Relaxed structures from a DFT study of Cl substituting for Co at the Σ3 (112)[1-10] symmetric tilt grain boundary in fluorite CoSi2

They can include metastable forms and reference structures, such as a clean host or a free molecule. Learned potentials proposed many of the starting structures, and made any amorphous part.

A slab (66 Co and 132 Si atoms), relaxed in r2SCAN with the first 27 atoms held:
198
Lattice="11.276 0 0 0 9.2068 0 0 0 36.63" pbc="T T F"
Si 0.942 2.056 15.955
Si 4.701 2.056 15.955
Si 8.459 2.056 15.955
Co 0.942 4.343 16.138
Co 4.701 4.343 16.138
Co 8.459 4.343 16.138
Si 0.942 6.712 16.061
Si 4.701 6.712 16.061
Si 8.459 6.712 16.061
Si 2.821 5.323 17.182
Si 6.58 5.323 17.182
Si 10.339 5.323 17.182
Co 2.821 7.716 17.198
Co 6.58 7.716 17.198
Co 10.339 7.716 17.198
Si 2.821 0.9 17.333
Si 6.58 0.9 17.333
Si 10.339 0.9 17.333
Si 0.942 2.677 18.299
Si 4.701 2.677 18.299
Si 8.459 2.677 18.299
Co 0.942 4.953 18.475
Co 4.701 4.953 18.475
Co 8.459 4.953 18.475
Si 0.942 7.269 18.515
Si 4.701 7.269 18.515
Si 8.459 7.269 18.515
Co 6.607 4.207 6.499
Co 10.327 4.205 6.5
Si 6.578 6.436 6.522
Si 10.353 6.434 6.524
Si 2.828 6.553 6.55
Si 8.461 0.388 7.329
Si 0.952 5.001 7.415
Si 4.706 5.005 7.414
Si 8.466 5.045 7.429
Co 0.946 7.293 7.421
Co 4.71 7.296 7.42
Co 8.466 7.322 7.355
Si 0.959 0.359 7.537
Si 4.691 0.361 7.539
Co 8.462 2.697 7.554
Co 6.6 1.219 8.447
Co 10.328 1.22 8.446
Co 2.825 1.217 8.497
Si 2.821 3.462 8.476
Si 2.827 8.117 8.513
Si 6.595 8.122 8.466
Si 10.336 8.123 8.465
Si 6.529 3.479 8.574
Si 10.392 3.481 8.578
Si 8.462 6.544 9.545
Si 0.944 1.934 9.603
Si 4.708 1.934 9.603
Co 8.461 4.227 9.598
Co 0.974 4.251 9.587
Co 4.673 4.251 9.583
Si 0.94 6.55 9.575
Si 4.707 6.551 9.574
Si 8.465 1.924 9.697
Si 6.575 0.428 10.633
Si 10.35 0.429 10.633
Co 6.592 7.325 10.628
Co 10.333 7.326 10.627
Si 2.824 0.435 10.662
Si 2.825 5.024 10.676
Si 6.58 5.018 10.664
Si 10.343 5.02 10.664
Co 2.825 7.324 10.66
Si 0.938 8.098 11.72
Si 4.711 8.098 11.72
Si 8.463 8.087 11.723
Co 0.936 1.182 11.772
Co 4.712 1.182 11.772
Co 8.462 1.168 11.787
Si 0.947 3.482 11.761
Si 4.696 3.482 11.759
Si 8.459 3.491 11.777
Co 6.577 4.244 12.848
Co 10.343 4.244 12.848
Si 2.821 6.545 12.821
Si 6.581 6.551 12.804
Si 10.336 6.551 12.805
Si 2.824 1.942 12.859
Si 6.583 1.944 12.87
Si 10.341 1.944 12.87
Co 2.822 4.242 12.855
Si 0.941 0.431 13.917
Si 4.702 0.431 13.917
Si 8.459 0.425 13.927
Si 0.943 5.032 13.922
Si 4.702 5.032 13.922
Si 8.46 5.031 13.92
Co 0.939 7.324 13.887
Co 4.703 7.324 13.886
Co 8.459 7.319 13.889
Si 2.822 8.106 14.908
Si 6.581 8.104 14.908
Si 10.339 8.103 14.908
Si 2.821 3.573 15.022
Si 6.579 3.574 15.02
Si 10.339 3.575 15.02
Co 2.821 1.179 15.099
Co 6.581 1.177 15.103
Co 10.338 1.177 15.102
Co 2.821 1.869 19.336
Co 6.58 1.869 19.337
Co 10.338 1.869 19.337
Si 2.821 8.74 19.43
Si 6.58 8.741 19.431
Si 10.339 8.741 19.431
Si 2.821 4.192 19.542
Si 6.58 4.192 19.542
Si 10.338 4.192 19.542
Si 0.942 1.147 20.529
Si 4.701 1.147 20.529
Si 8.459 1.147 20.529
Si 0.942 5.734 20.593
Si 4.701 5.733 20.593
Si 8.46 5.733 20.593
Co 0.942 8.069 20.587
Co 4.7 8.069 20.587
Co 8.459 8.069 20.587
Si 2.822 2.645 21.592
Si 6.581 2.644 21.592
Si 10.339 2.644 21.592
Co 2.821 4.963 21.676
Co 6.58 4.963 21.676
Co 10.338 4.963 21.675
Si 2.821 7.269 21.681
Si 6.579 7.269 21.681
Si 10.338 7.269 21.681
Co 0.942 1.9 22.688
Co 4.701 1.9 22.688
Co 8.46 1.9 22.688
Si 0.941 4.193 22.744
Si 4.699 4.192 22.744
Si 8.458 4.192 22.744
Si 0.942 8.809 22.756
Si 4.701 8.808 22.756
Si 8.46 8.808 22.757
Si 2.82 1.142 23.799
Si 6.579 1.142 23.799
Si 10.338 1.142 23.799
Si 2.823 5.733 23.842
Si 6.582 5.733 23.842
Si 10.341 5.733 23.842
Co 2.821 8.043 23.846
Co 6.58 8.043 23.846
Co 10.338 8.043 23.846
Si 0.944 2.655 24.879
Si 4.702 2.655 24.879
Si 8.461 2.655 24.879
Co 8.462 4.95 24.911
Co 0.944 4.95 24.911
Co 4.703 4.95 24.911
Si 0.941 7.252 24.913
Si 4.7 7.252 24.913
Si 8.459 7.252 24.913
Co 2.823 1.886 25.983
Co 6.581 1.886 25.983
Co 10.34 1.886 25.983
Si 2.823 4.195 26.006
Si 6.582 4.195 26.006
Si 10.34 4.195 26.006
Si 2.821 8.789 26.012
Si 6.58 8.789 26.012
Si 10.339 8.789 26.012
Si 0.943 1.136 27.055
Si 4.701 1.136 27.055
Si 8.46 1.136 27.055
Si 0.946 5.713 27.058
Si 4.704 5.713 27.058
Si 8.463 5.713 27.058
Co 0.94 8.014 27.099
Co 4.699 8.014 27.099
Co 8.457 8.014 27.099
Si 2.825 2.678 28.142
Si 6.584 2.678 28.142
Si 10.343 2.678 28.142
Co 2.825 4.984 28.183
Co 6.584 4.984 28.183
Co 10.343 4.984 28.183
Si 2.819 7.226 28.188
Si 6.577 7.226 28.188
Si 10.336 7.226 28.188
Si 0.946 4.135 29.139
Si 4.704 4.135 29.139
Si 8.463 4.135 29.139
Si 0.949 8.848 29.146
Si 4.708 8.848 29.146
Si 8.467 8.848 29.145
Co 0.947 1.868 29.246
Co 4.706 1.868 29.246
Co 8.464 1.868 29.246
Si 2.827 1.103 30.135
Si 6.586 1.103 30.135
Si 10.344 1.103 30.135
